Relaxed structures from a DFT study of C substituting for Si at the coincidence interface of B20 CoSi(001) with O-terminated α-quartz SiO2(0001)

They can include metastable forms and reference structures, such as a clean host or a free molecule. Learned potentials proposed many of the starting structures, and made any amorphous part.

A slab (CCo81O84Si115, net moment 14.2 μB), relaxed in r2SCAN with the first 53 atoms held:
281
Lattice="8.7644 0 0 -4.3822 17.5288 0 0 0 35.24" pbc="T T F"
Si 1.779 1.91 15.223
Si 1.935 6.838 15.227
Si 5.923 9.866 15.174
Si 1.665 12.05 15.224
Si -2.712 14.77 15.237
Si 5.79 0.029 15.268
Si 5.902 5.007 15.296
O 5.599 11.293 15.894
O 2.257 5.487 15.989
O 2.32 0.68 16.086
O -2.026 13.551 16.119
O 5.605 1.396 16.151
O 0.958 2.953 16.174
O -3.425 15.816 16.23
O 1.158 16.252 16.186
O 5.63 6.295 16.271
O 6.083 8.739 16.335
O 1.351 13.187 16.349
O 1.503 8 16.36
O 1.635 10.843 16.373
O 6.093 3.86 16.478
Si -2.283 12.115 17.011
Si 5.41 2.585 17.376
Si 5.689 7.503 17.513
Co 2.191 9.478 17.699
Si 1.246 11.928 17.727
Si 1.324 3.064 17.773
Si 1.353 16.142 17.834
Si -3.097 16.15 17.826
Co 2.169 0.791 17.932
Co 6.529 5.221 17.875
Co 2.159 5.287 17.875
Si 1.224 7.343 17.906
Co -2.199 9.685 18.043
Co 2.145 14.01 18.05
Co 6.538 0.801 18.093
Co -2.212 14.024 18.121
Si -0.047 0.686 18.599
Si -0.047 5.081 18.567
Si -0.059 9.455 18.641
Si 4.325 13.792 18.649
Co 3.506 2.916 18.703
Si 4.292 5.077 18.677
Si 4.324 9.534 18.676
Co -0.844 11.763 18.687
Si 4.316 0.619 18.761
Co 7.871 2.94 18.836
Co -0.959 7.318 18.767
Co 3.523 7.393 18.766
Si -0.055 13.936 18.759
Co 3.342 11.687 18.855
Co -0.933 16.084 18.909
Co 3.48 16.097 18.883
O 3.842 3.491 6.536
O -0.762 5.77 6.503
O 3.689 8.117 6.611
O -0.445 11.116 6.559
O -0.394 16.175 6.607
O 7.132 1.28 6.723
O 3.472 12.954 6.709
O 6.387 2.269 7.748
O 1.08 4.444 7.753
O 1.14 9.522 7.784
O 2.355 15.031 7.894
O 2.38 5.022 8.036
Si -0.189 5.53 7.994
O 1.039 14.419 8.016
Si 3.524 3.779 8.1
Si 3.525 8.788 8.071
O 2.447 10.084 8.076
Si -0.08 10.648 8.059
Si 3.442 13.762 8.104
Si -0.117 15.638 8.099
Si 7.636 1.363 8.262
O 4.829 14.461 8.539
O 0.285 1.995 8.62
O 4.854 9.465 8.679
O 0.424 6.809 8.759
O -1.325 9.937 8.793
O -1.361 14.912 8.825
O 2.883 2.526 8.907
O 4.75 4.411 8.937
O 7.406 4.905 8.921
O 2.999 7.631 9.075
O 0.457 11.795 9.055
O 0.415 16.817 9.072
O 7.341 0.172 9.296
O 2.976 12.816 9.33
Si 6.136 9.558 9.647
Si -2.729 14.594 9.6
Si 1.5 2.196 9.67
Si 6.109 4.522 9.795
Si 1.608 7.196 9.773
Si 1.656 12.222 10.034
Si 1.652 17.111 10.053
O 6.428 8.146 10.384
O -2.521 13.22 10.43
O 1.637 0.838 10.512
O 6.427 3.103 10.525
O 1.1 8.46 10.644
O 1.168 3.407 10.687
O -3.099 15.752 10.662
O 1.892 5.974 10.79
O 5.814 10.651 10.802
O 2.117 15.766 10.814
O 2.125 10.934 10.894
O 5.864 5.636 10.95
O 5.539 0.687 11.13
O 1.071 13.332 11.066
Si -2.837 12.087 11.516
Si -2.986 17.12 11.492
Si 1.471 4.671 11.627
Si 6.085 7.109 11.56
Si 1.51 9.649 11.631
Si 5.984 2.116 11.729
Si 1.546 14.663 11.84
O 4.737 7.592 12.317
O 4.554 12.426 12.311
O 0.135 10.051 12.373
O 4.406 17.279 12.363
O 4.737 2.749 12.521
O 0.104 4.931 12.457
O -1.694 17.076 12.46
O 2.695 4.412 12.645
O -1.654 12.008 12.638
O 0.276 15.273 12.617
O 7.245 1.902 12.725
O -1.479 7.047 12.662
O 2.622 9.181 12.698
O 2.724 14.291 12.887
Si 8.182 0.795 13.449
Si 3.841 8.4 13.373
Si -0.636 11.012 13.386
Si -0.649 16.324 13.413
Si 3.781 3.596 13.492
Si -0.536 6.006 13.468
Si 3.833 13.282 13.465
O 0.702 1.518 14.086
O 0.283 17.454 14.11
O 0.656 6.79 14.221
O 4.749 9.492 14.164
O 0.44 11.907 14.206
O 4.72 4.654 14.304
O 4.941 14.136 14.267
O -1.429 10.051 14.431
O 3.053 2.634 14.542
O 3.242 7.379 14.458
O 3.066 12.247 14.476
O -1.493 15.45 14.474
O 7.266 0.055 14.584
O 7.304 5.211 14.552
Co 1.252 2.032 20.028
Si 6.481 4.247 20.012
Si 2.15 4.277 20.019
Co 5.622 6.391 20.035
Si 2.136 8.648 20.028
Co 1.221 10.752 19.992
Co 5.624 2.048 20.092
Co 1.259 6.403 20.056
Si 6.482 8.625 20.068
Co 5.623 10.806 20.112
Si -2.293 12.989 20.092
Si 2.106 13.037 20.114
Co -3.172 15.186 20.12
Si -2.282 17.413 20.113
Si 2.131 17.416 20.129
Co 1.236 15.194 20.17
Si 3.482 2.078 20.887
Si 7.874 2.072 20.909
Si -0.887 6.437 20.86
Si 3.495 6.447 20.876
Si -0.915 10.827 20.857
Si 3.486 10.822 20.909
Si 3.482 15.206 20.95
Co 0.027 4.185 20.971
Co 4.381 4.192 20.955
Co 0.012 8.585 20.966
Co 4.384 8.579 20.974
Co 0.004 12.948 20.997
Co 4.351 12.95 21.028
Si -0.918 15.207 20.97
Co 0.006 17.357 21.048
Co 4.371 17.359 21.036
Co 2.18 0.754 22.246
Co 2.188 5.115 22.218
Co 6.575 5.113 22.188
Co -2.21 9.494 22.223
Co 2.178 9.525 22.213
Co 6.567 0.763 22.282
Si 1.32 2.883 22.302
Si 5.678 2.889 22.31
Si 1.315 7.249 22.267
Si 5.7 7.25 22.275
Si 1.285 11.636 22.306
Si 5.694 11.635 22.32
Co -2.225 13.877 22.253
Co 2.177 13.886 22.285
Si -3.086 16.03 22.328
Si 1.284 16.033 22.375
Si -0.061 5.08 23.091
Si 4.323 5.076 23.094
Co -0.932 7.309 23.13
Co 3.456 7.305 23.13
Si 4.33 9.446 23.114
Si -0.089 9.467 23.096
Si -0.102 13.846 23.133
Si -0.073 0.694 23.164
Si 4.287 0.706 23.193
Co 3.451 2.935 23.172
Co 7.804 2.945 23.177
Co -0.935 11.675 23.167
Co 3.411 11.701 23.184
Si 4.307 13.827 23.155
Co -0.958 16.129 23.2
Co 3.391 16.088 23.222
Co 1.248 2.014 24.446
Co 1.259 6.38 24.407
Co 5.652 6.381 24.413
Si 2.162 8.617 24.437
Co 1.275 10.734 24.417
Co -3.169 15.155 24.429
Co 5.63 2.008 24.462
Si 2.14 4.244 24.501
Si 6.534 4.27 24.527
Si 6.529 8.619 24.502
Co 5.63 10.751 24.455
Si -2.258 12.985 24.505
Co 1.223 15.13 24.488
Si 2.124 12.976 24.625
Si -2.275 17.378 24.644
Si 2.078 17.361 24.643
Si 7.898 2.079 25.346
Co 0.011 4.228 25.341
Co 4.404 4.249 25.334
Si -0.854 6.463 25.313
Si 3.539 6.456 25.31
Co 0.008 8.61 25.288
Co 4.407 8.559 25.343
Co -0.049 13.033 25.314
Si -1.038 15.21 25.263
Si 3.499 2.102 25.354
Si 3.512 10.839 25.351
Si -0.803 10.863 25.412
Co 4.39 12.941 25.359
Si 3.546 15.18 25.383
Co 4.327 17.378 25.357
Co -0.04 17.365 25.504
Co 2.244 9.462 26.543
Co 2.189 5.178 26.579
Co 6.59 5.207 26.62
Si 1.326 7.35 26.611
Co -2.166 9.509 26.606
Co -2.247 13.753 26.648
Co 2.165 0.859 26.68
Co 6.558 0.862 26.661
Co 2.236 13.857 26.747
Co 1.152 11.549 26.842
Si 1.286 2.966 26.894
Si 5.706 3.057 26.919
Si 5.684 7.307 26.945
Si 5.715 11.599 26.898
Co -3.02 16.054 26.93
Co 0.103 15.007 27.087
C 1.704 15.593 27.391
Co 3.376 16.075 27.448
Si -0.063 0.737 27.488
Co 7.88 2.969 27.478
Co 3.481 3.105 27.453
Si 4.346 5.214 27.52
Co 3.428 7.333 27.485
Co -0.812 7.36 27.494
Si -0.018 9.517 27.52
Si 4.372 9.471 27.524
Co 3.485 11.646 27.476
Si 4.412 13.864 27.538
Si 4.47 1.094 27.592
Si -0.058 5.079 27.598
Si -0.416 12.911 27.602
Si -1.039 16.67 27.847
Si 1.572 6.403 28.738
Si 1.977 10.441 28.723

A slab (Co81O84Si116, net moment 13.5 μB), relaxed in r2SCAN with the first 53 atoms held:
281
Lattice="8.7644 0 0 -4.3822 17.5288 0 0 0 35.24" pbc="T T F"
Si 1.779 1.91 15.223
Si 1.935 6.838 15.227
Si 5.923 9.866 15.174
Si 1.665 12.05 15.224
Si -2.712 14.77 15.237
Si 5.79 0.029 15.268
Si 5.902 5.007 15.296
O 5.599 11.293 15.894
O 2.257 5.487 15.989
O 2.32 0.68 16.086
O -2.026 13.551 16.119
O 5.605 1.396 16.151
O 0.958 2.953 16.174
O -3.425 15.816 16.23
O 1.158 16.252 16.186
O 5.63 6.295 16.271
O 6.083 8.739 16.335
O 1.351 13.187 16.349
O 1.503 8 16.36
O 1.635 10.843 16.373
O 6.093 3.86 16.478
Si -2.283 12.115 17.011
Si 5.41 2.585 17.376
Si 5.689 7.503 17.513
Co 2.191 9.478 17.699
Si 1.246 11.928 17.727
Si 1.324 3.064 17.773
Si 1.353 16.142 17.834
Si -3.097 16.15 17.826
Co 2.169 0.791 17.932
Co 6.529 5.221 17.875
Co 2.159 5.287 17.875
Si 1.224 7.343 17.906
Co -2.199 9.685 18.043
Co 2.145 14.01 18.05
Co 6.538 0.801 18.093
Co -2.212 14.024 18.121
Si -0.047 0.686 18.599
Si -0.047 5.081 18.567
Si -0.059 9.455 18.641
Si 4.325 13.792 18.649
Co 3.506 2.916 18.703
Si 4.292 5.077 18.677
Si 4.324 9.534 18.676
Co -0.844 11.763 18.687
Si 4.316 0.619 18.761
Co 7.871 2.94 18.836
Co -0.959 7.318 18.767
Co 3.523 7.393 18.766
Si -0.055 13.936 18.759
Co 3.342 11.687 18.855
Co -0.933 16.084 18.909
Co 3.48 16.097 18.883
O 3.838 3.485 6.534
O -0.762 5.768 6.501
O 3.686 8.12 6.61
O -0.443 11.108 6.554
O -0.428 16.076 6.574
O 7.138 1.26 6.728
O 3.518 12.854 6.779
O 6.393 2.257 7.746
O 1.086 4.447 7.746
O 1.145 9.527 7.791
O 1.08 14.438 7.922
O 2.401 15.052 7.931
O 2.385 5.022 8.039
Si -0.185 5.529 7.989
Si 3.528 3.778 8.098
Si 3.528 8.793 8.07
O 2.452 10.091 8.078
Si -0.076 10.654 8.057
Si 3.464 13.757 8.113
Si -0.104 15.62 8.085
Si 7.646 1.359 8.264
O 4.848 14.472 8.536
O 0.295 1.998 8.614
O 4.862 9.463 8.674
O 0.426 6.808 8.755
O -1.317 9.947 8.802
O -1.337 14.912 8.844
O 2.89 2.526 8.909
O 4.756 4.41 8.932
O 7.412 4.902 8.918
O 0.464 11.812 9.041
O 0.446 16.802 9.042
O 3 7.636 9.074
O 7.359 0.176 9.31
O 2.98 12.823 9.343
Si 6.14 9.56 9.647
Si -2.716 14.595 9.603
Si 1.505 2.197 9.67
Si 6.114 4.521 9.792
Si 1.609 7.198 9.771
Si 1.655 12.226 10.036
Si 1.662 17.107 10.047
O 6.431 8.148 10.383
O -2.516 13.217 10.43
O 1.635 0.84 10.514
O 6.429 3.103 10.523
O 1.097 8.462 10.64
O 1.171 3.412 10.681
O -3.088 15.752 10.666
O 1.892 5.979 10.79
O 5.81 10.65 10.803
O 2.12 15.771 10.825
O 5.87 5.636 10.945
O 2.115 10.937 10.897
O 5.527 0.687 11.111
O 1.066 13.34 11.061
Si -2.837 12.085 11.517
Si -2.983 17.12 11.494
Si 1.474 4.673 11.626
Si 6.089 7.109 11.558
Si 1.508 9.647 11.631
Si 5.982 2.11 11.721
Si 1.545 14.665 11.844
O 4.741 7.589 12.318
O 4.555 12.426 12.311
O 0.135 10.044 12.379
O 4.412 17.272 12.368
O 4.739 2.744 12.52
O 0.109 4.928 12.459
O -1.689 17.082 12.46
O 2.701 4.411 12.639
O -1.653 12.004 12.637
O 0.275 15.272 12.621
O 7.242 1.888 12.715
O -1.475 7.046 12.659
O 2.627 9.179 12.689
O 2.72 14.285 12.89
Si 8.183 0.791 13.448
Si 3.844 8.398 13.37
Si -0.635 11.01 13.387
Si -0.649 16.326 13.415
Si 3.783 3.594 13.489
Si -0.534 6.005 13.467
Si 3.833 13.28 13.467
O 0.699 1.519 14.087
O 0.284 17.456 14.11
O 0.656 6.79 14.221
O 4.751 9.492 14.162
O 0.441 11.907 14.205
O 4.721 4.651 14.303
O 4.941 14.136 14.267
O -1.427 10.051 14.434
O 3.052 2.634 14.539
O 3.241 7.38 14.457
O 3.068 12.244 14.478
O -1.495 15.452 14.474
O 7.267 0.054 14.585
O 7.303 5.211 14.551
Co 1.256 2.031 20.029
Si 6.482 4.247 20.012
Si 2.151 4.278 20.019
Co 5.622 6.391 20.033
Si 2.134 8.648 20.026
Co 1.219 10.753 19.991
Co 5.627 2.047 20.093
Co 1.261 6.405 20.053
Si 6.481 8.625 20.067
Co 5.62 10.806 20.112
Si -2.297 12.988 20.092
Si 2.104 13.037 20.115
Co -3.172 15.185 20.122
Si -2.281 17.411 20.112
Si 2.134 17.416 20.13
Co 1.236 15.195 20.172
Si 3.486 2.079 20.885
Si 7.879 2.073 20.909
Si -0.885 6.436 20.857
Si 3.494 6.446 20.874
Si -0.919 10.826 20.855
Si 3.48 10.822 20.909
Co 0.03 4.184 20.969
Co 4.383 4.191 20.954
Co 0.009 8.586 20.963
Co 4.381 8.579 20.972
Co -0.001 12.948 20.997
Co 4.345 12.952 21.029
Si -0.917 15.206 20.971
Si 3.481 15.207 20.953
Co 4.376 17.359 21.036
Co 0.009 17.354 21.052
Co 2.192 0.75 22.246
Co 2.19 5.115 22.22
Co 6.577 5.113 22.185
Co -2.218 9.493 22.221
Co 2.172 9.525 22.21
Co 6.576 0.766 22.282
Si 1.328 2.884 22.302
Si 5.685 2.891 22.308
Si 1.313 7.248 22.262
Si 5.697 7.248 22.272
Si 1.277 11.634 22.304
Si 5.683 11.633 22.317
Co -2.227 13.875 22.254
Co 2.167 13.885 22.29
Si -3.082 16.029 22.329
Si 1.293 16.034 22.377
Si -0.057 5.08 23.087
Si 4.325 5.077 23.092
Co -0.934 7.307 23.125
Co 3.452 7.305 23.128
Si 4.32 9.445 23.11
Si -0.095 9.464 23.09
Si -0.101 13.838 23.14
Si -0.056 0.695 23.166
Si 4.303 0.711 23.188
Co 3.462 2.93 23.173
Co 7.81 2.945 23.177
Co -0.946 11.673 23.166
Co 3.397 11.703 23.186
Si 4.291 13.829 23.157
Co -0.946 16.137 23.215
Co 3.401 16.091 23.227
Co 1.268 2.016 24.447
Co 1.259 6.382 24.403
Co 5.651 6.381 24.411
Si 2.153 8.617 24.432
Co 1.259 10.733 24.414
Co -3.181 15.15 24.426
Co 5.649 2.006 24.472
Si 2.148 4.249 24.496
Si 6.544 4.277 24.523
Si 6.518 8.613 24.493
Co 5.613 10.745 24.454
Si -2.292 12.969 24.491
Co 1.214 15.154 24.508
Si 2.096 12.976 24.632
Si 2.118 17.392 24.613
Si -2.257 17.376 24.653
Si -1.062 15.15 25.247
Si 7.918 2.082 25.341
Co 0.02 4.233 25.338
Co 4.417 4.255 25.336
Si -0.855 6.464 25.308
Si 3.538 6.458 25.306
Co -0.001 8.607 25.283
Co 4.393 8.559 25.341
Si 3.491 10.834 25.343
Co -0.079 13.025 25.327
Si 3.516 2.117 25.352
Si -0.826 10.849 25.395
Co 4.35 12.944 25.355
Si 3.552 15.208 25.427
Co 4.371 17.398 25.372
Co -0.001 17.331 25.528
Co 2.22 9.466 26.538
Co 2.195 5.181 26.577
Co 6.594 5.211 26.618
Si 1.318 7.348 26.61
Co -2.183 9.491 26.596
Co -2.341 13.671 26.643
Co 6.574 0.836 26.691
Co 2.229 0.869 26.685
Co 2.143 13.925 26.703
Co 1.118 11.552 26.845
Si 1.306 2.972 26.888
Si 5.719 3.069 26.918
Si 5.677 7.306 26.942
Si 5.669 11.555 26.897
Co -2.857 15.993 26.908
Si 1.483 16.204 27.046
Co -0.213 14.908 27.18
Si 0.021 0.81 27.49
Co 7.89 2.974 27.464
Co 3.5 3.125 27.463
Si 4.351 5.23 27.523
Co 3.418 7.338 27.486
Co -0.818 7.358 27.493
Si -0.038 9.515 27.512
Si 4.348 9.47 27.525
Co 3.441 11.647 27.466
Si 4.328 13.846 27.54
Co 3.632 16.146 27.53
Si 4.477 1.125 27.637
Si -0.053 5.085 27.589
Si -0.546 12.784 27.614
Si -1.022 16.714 28.029
Si 1.571 6.4 28.738
Si 1.962 10.433 28.72

A slab (CCo81O84Si115, net moment 16.2 μB), relaxed in r2SCAN with the first 53 atoms held:
281
Lattice="8.7644 0 0 -4.3822 17.5288 0 0 0 35.24" pbc="T T F"
Si 1.779 1.91 15.223
Si 1.935 6.838 15.227
Si 5.923 9.866 15.174
Si 1.665 12.05 15.224
Si -2.712 14.77 15.237
Si 5.79 0.029 15.268
Si 5.902 5.007 15.296
O 5.599 11.293 15.894
O 2.257 5.487 15.989
O 2.32 0.68 16.086
O -2.026 13.551 16.119
O 5.605 1.396 16.151
O 0.958 2.953 16.174
O -3.425 15.816 16.23
O 1.158 16.252 16.186
O 5.63 6.295 16.271
O 6.083 8.739 16.335
O 1.351 13.187 16.349
O 1.503 8 16.36
O 1.635 10.843 16.373
O 6.093 3.86 16.478
Si -2.283 12.115 17.011
Si 5.41 2.585 17.376
Si 5.689 7.503 17.513
Co 2.191 9.478 17.699
Si 1.246 11.928 17.727
Si 1.324 3.064 17.773
Si 1.353 16.142 17.834
Si -3.097 16.15 17.826
Co 2.169 0.791 17.932
Co 6.529 5.221 17.875
Co 2.159 5.287 17.875
Si 1.224 7.343 17.906
Co -2.199 9.685 18.043
Co 2.145 14.01 18.05
Co 6.538 0.801 18.093
Co -2.212 14.024 18.121
Si -0.047 0.686 18.599
Si -0.047 5.081 18.567
Si -0.059 9.455 18.641
Si 4.325 13.792 18.649
Co 3.506 2.916 18.703
Si 4.292 5.077 18.677
Si 4.324 9.534 18.676
Co -0.844 11.763 18.687
Si 4.316 0.619 18.761
Co 7.871 2.94 18.836
Co -0.959 7.318 18.767
Co 3.523 7.393 18.766
Si -0.055 13.936 18.759
Co 3.342 11.687 18.855
Co -0.933 16.084 18.909
Co 3.48 16.097 18.883
O 3.846 3.486 6.539
O -0.759 5.767 6.505
O 3.687 8.125 6.612
O -0.45 11.106 6.556
O -0.423 16.076 6.577
O 7.139 1.265 6.732
O 3.516 12.858 6.782
O 6.396 2.262 7.753
O 1.089 4.447 7.756
O 1.148 9.531 7.794
O 1.084 14.445 7.926
O 2.405 15.058 7.939
O 2.389 5.028 8.032
Si -0.182 5.532 7.994
Si 3.533 3.784 8.101
Si 3.531 8.798 8.072
O 2.456 10.096 8.08
Si -0.074 10.658 8.059
Si 3.466 13.761 8.116
Si -0.101 15.625 8.089
Si 7.65 1.362 8.269
O 4.853 14.474 8.536
O 0.299 2 8.615
O 4.867 9.467 8.674
O 0.431 6.815 8.754
O -1.312 9.952 8.81
O 2.894 2.535 8.917
O 4.76 4.419 8.933
O 7.417 4.909 8.927
O -1.334 14.919 8.85
O 0.468 11.82 9.037
O 0.448 16.81 9.044
O 3.004 7.642 9.076
O 7.362 0.179 9.314
O 2.985 12.825 9.346
Si -2.714 14.598 9.607
Si 1.508 2.199 9.673
Si 6.142 9.565 9.65
Si 6.116 4.527 9.797
Si 1.615 7.198 9.772
Si 1.658 12.228 10.035
Si 1.663 17.112 10.049
O 6.434 8.152 10.387
O -2.514 13.22 10.432
O 1.643 0.836 10.508
O 6.43 3.108 10.527
O 1.17 3.404 10.694
O 1.102 8.454 10.651
O -3.091 15.751 10.671
O 1.9 5.969 10.78
O 5.809 10.654 10.806
O 2.119 15.774 10.826
O 2.115 10.934 10.891
O 5.868 5.642 10.95
O 5.53 0.691 11.114
O 1.069 13.34 11.064
Si -2.839 12.089 11.519
Si -2.985 17.123 11.495
Si 1.471 4.675 11.627
Si 6.084 7.116 11.562
Si 1.505 9.649 11.633
Si 5.978 2.116 11.724
Si 1.543 14.668 11.845
O 4.73 7.599 12.309
O 4.55 12.432 12.309
O 0.1 4.944 12.448
O 0.128 10.051 12.37
O 4.406 17.285 12.362
O 4.729 2.751 12.512
O -1.695 17.085 12.467
O -1.658 12.008 12.643
O 0.27 15.274 12.617
O 7.234 1.898 12.725
O 2.689 4.418 12.653
O -1.487 7.054 12.671
O 2.619 9.191 12.703
O 2.717 14.291 12.895
Si 8.18 0.797 13.449
Si 3.838 8.403 13.371
Si -0.638 11.012 13.387
Si -0.651 16.327 13.415
Si 3.778 3.597 13.491
Si -0.539 6.011 13.468
Si 3.831 13.284 13.467
O 0.698 1.522 14.087
O 0.285 17.456 14.109
O 0.655 6.791 14.222
O 4.75 9.492 14.163
O 0.442 11.906 14.204
O 4.721 4.652 14.303
O 4.941 14.138 14.267
O -1.427 10.051 14.434
O 3.054 2.633 14.541
O 3.241 7.38 14.455
O 3.068 12.246 14.478
O -1.494 15.452 14.476
O 7.267 0.054 14.585
O 7.304 5.21 14.551
Co 1.254 2.032 20.021
Si 6.477 4.248 20.005
Si 2.144 4.28 20.013
Co 1.258 6.414 20.048
Co 5.619 6.398 20.031
Si 2.134 8.651 20.028
Co 1.221 10.752 19.998
Co 5.622 2.049 20.084
Si 6.482 8.63 20.069
Co 5.623 10.806 20.124
Si -2.285 12.989 20.103
Si 2.109 13.037 20.118
Co -3.165 15.178 20.124
Si -2.278 17.411 20.116
Si 2.131 17.411 20.125
Co 1.24 15.188 20.172
Si 3.478 2.071 20.88
Si 7.877 2.068 20.897
Co 4.373 4.195 20.942
Si -0.889 6.439 20.854
Si 3.487 6.449 20.869
Si -0.914 10.833 20.867
Si 3.485 10.828 20.917
Si 3.492 15.204 20.948
Co 0.023 4.187 20.959
Co 0.004 8.594 20.969
Co 4.382 8.584 20.983
Co 0.007 12.945 21.008
Co 4.362 12.951 21.041
Si -0.913 15.2 20.973
Co 0.011 17.347 21.044
Co 4.38 17.353 21.032
Co 2.184 5.118 22.216
Co 6.563 5.114 22.173
Co -2.212 9.509 22.236
Co 2.176 9.524 22.219
Co 2.17 0.754 22.252
Co 6.574 0.759 22.263
Si 1.31 2.879 22.292
Si 5.669 2.887 22.284
Si 1.308 7.253 22.258
Si 5.691 7.25 22.268
Si 1.289 11.634 22.318
Si 5.694 11.647 22.348
Co -2.21 13.874 22.283
Co 2.196 13.881 22.287
Si -3.085 16.018 22.347
Si 1.299 16.029 22.375
Co 7.794 2.949 23.143
Si -0.074 5.083 23.07
Si 4.312 5.066 23.081
Co -0.943 7.316 23.12
Co 3.438 7.309 23.129
Si -0.09 9.46 23.113
Si 4.312 9.458 23.129
Si -0.069 0.697 23.159
Si 4.277 0.687 23.174
Co 3.446 2.916 23.155
Co -0.943 11.679 23.207
Co 3.414 11.702 23.199
Si -0.066 13.831 23.153
Si 4.331 13.832 23.18
Co -0.961 16.1 23.195
Co 3.429 16.079 23.197
Co 1.242 2.019 24.449
Co 5.61 2.007 24.407
Si 2.12 4.23 24.447
Co 1.244 6.376 24.381
Co 5.628 6.378 24.396
Co 1.279 10.717 24.412
Si 6.51 4.261 24.497
Si 2.142 8.596 24.482
Si 6.517 8.617 24.498
Co 5.608 10.763 24.486
Co 1.309 15.134 24.483
Co -3.127 15.152 24.494
Si -2.234 12.992 24.609
Si 2.148 12.976 24.641
Si -2.277 17.381 24.626
Si 2.115 17.393 24.599
Si -0.913 15.139 25.211
Si 3.479 2.097 25.344
Si 7.875 2.115 25.292
Co -0.006 4.242 25.313
Co 4.381 4.216 25.316
Si -0.867 6.448 25.288
Si 3.515 6.449 25.289
Co 0.006 8.565 25.308
Co 4.385 8.556 25.321
Si -0.824 10.839 25.419
Si 3.464 10.807 25.412
Co 4.384 12.941 25.412
Co -0.018 13 25.358
Si 3.555 15.141 25.381
Co 4.311 17.406 25.36
Co -0.016 17.363 25.47
Co 2.155 5.159 26.496
Co 6.487 1.012 26.648
Co 6.557 5.178 26.579
Co 2.199 9.341 26.612
Co -2.237 9.5 26.597
Co 2.166 0.829 26.707
Co -2.094 13.903 26.818
Co 2.267 16.293 26.787
Si 1.246 2.968 26.866
Si 1.251 7.255 26.911
Si 5.641 7.285 26.856
Co 1.01 11.273 26.879
Si 5.687 11.597 26.948
Co 2.229 13.769 26.911
Si 5.632 3.075 26.967
Co 0.278 15.207 27.066
Co -3.819 16.063 27.289
Si -0.108 0.85 27.447
Co -0.938 7.326 27.431
Si -1.561 16.329 27.387
Si 4.366 0.94 27.52
Co 7.854 3.043 27.451
Co 3.408 3.105 27.505
Si 4.408 5.176 27.468
Co 3.439 7.237 27.466
Si -0.14 9.431 27.498
Si 4.321 9.427 27.521
Si -0.047 5.159 27.571
Co 3.396 11.674 27.571
Si 4.553 13.695 27.603
Si -0.11 13.085 27.692
C 1.681 12.387 28.056
Si 3.085 15.368 28.624
Si 2.418 5.522 28.775
